Relaxed structures: In0.6875Al0.3125P/GaAs0.8125Sb0.1875 on GaAs(001)

Each layer is strained to the substrate's lattice, and an alloy is one quasirandom cell.

A superlattice of the two layers (Al6As20Ga24In18P24Sb4), relaxed in r2SCAN:
96
Lattice="7.9917 0 0 0 7.9917 0 0 0 34.9952" pbc="T T T"
In 0.006 0.01 0.707
Al 3.992 0.101 0.739
In 3.99 3.9 0.695
In 0.008 3.987 0.655
P 5.89 0.044 2.134
P 2.103 0.034 2.153
P 1.988 3.98 2.2
P 6.006 3.968 2.178
In 5.951 6 3.64
In 2.018 2.007 3.746
In 5.975 2.007 3.738
In 2.045 6.001 3.69
P 7.971 6.012 5.133
P 7.989 1.993 5.232
P 4 2.106 5.315
P 4.024 5.896 5.26
Al 4.016 4.024 6.702
In 7.965 4.037 6.709
In 4.019 7.976 6.691
In 7.962 7.963 6.709
P 2.109 4.108 8.097
P 5.876 4.005 8.193
P 2.001 7.891 8.171
P 5.984 0.003 8.268
In 2.037 2.015 9.531
Al 5.955 2.009 9.537
Al 2.035 5.99 9.532
Al 5.957 5.993 9.536
P 0.001 5.969 10.771
P 7.891 2.027 10.866
P 3.996 6.089 10.9
P 4.1 1.909 10.997
In 7.973 7.968 12.328
In 4.015 4.026 12.383
In 7.971 4.025 12.381
Al 4.014 7.969 12.365
P 2.091 7.981 13.746
P 5.898 7.96 13.788
P 1.997 4.004 13.873
P 5.994 4.022 13.919
In 2.025 1.963 15.333
In 5.967 1.961 15.344
In 2.012 6.027 15.361
In 5.981 6.028 15.412
P 0.004 1.971 16.845
P 3.992 1.985 16.918
P 0.014 6.016 16.917
P 3.982 6.004 16.944
Ga 0.005 0.031 18.201
Ga 3.991 0.004 18.236
Ga 0.004 3.962 18.156
Ga 3.992 3.989 18.212
As 1.984 0.025 19.628
As 6.008 0.022 19.619
As 1.979 3.967 19.604
As 6.013 3.97 19.595
Ga 1.919 5.987 20.97
Ga 6.073 5.987 20.966
Ga 2.004 2.001 21.071
Ga 5.988 2.001 21.063
As 0 5.99 22.445
As 3.998 1.999 22.514
As 7.99 1.999 22.459
Sb 3.997 5.988 22.494
Ga -0.001 3.994 23.859
Ga 0 7.991 23.858
Ga 3.997 0.078 24.015
Ga 3.997 3.912 24.018
As 1.94 0.011 25.347
As 6.052 0.011 25.348
As 1.941 3.98 25.344
As 6.051 3.98 25.345
Ga 1.904 5.988 26.748
Ga 6.089 5.989 26.748
Ga 1.888 1.999 26.765
Ga 6.104 1.999 26.765
As 0 2.002 28.273
Sb 3.996 1.999 28.263
As 0 5.981 28.269
Sb 3.997 5.985 28.265
Ga 0 0.008 29.677
Ga 0 3.978 29.713
Ga 3.997 3.992 29.883
Ga 3.997 7.988 29.865
As 1.945 0.006 31.17
As 6.048 0.007 31.173
As 1.958 3.973 31.211
As 6.035 3.973 31.214
Ga 1.988 1.969 32.637
Ga 6.005 1.97 32.644
Ga 1.907 6.002 32.569
Ga 6.085 6.002 32.572
As 0.004 1.982 34.033
As 0.002 6.007 34.044
As 3.993 1.887 34.062
Sb 3.994 6.087 34.081
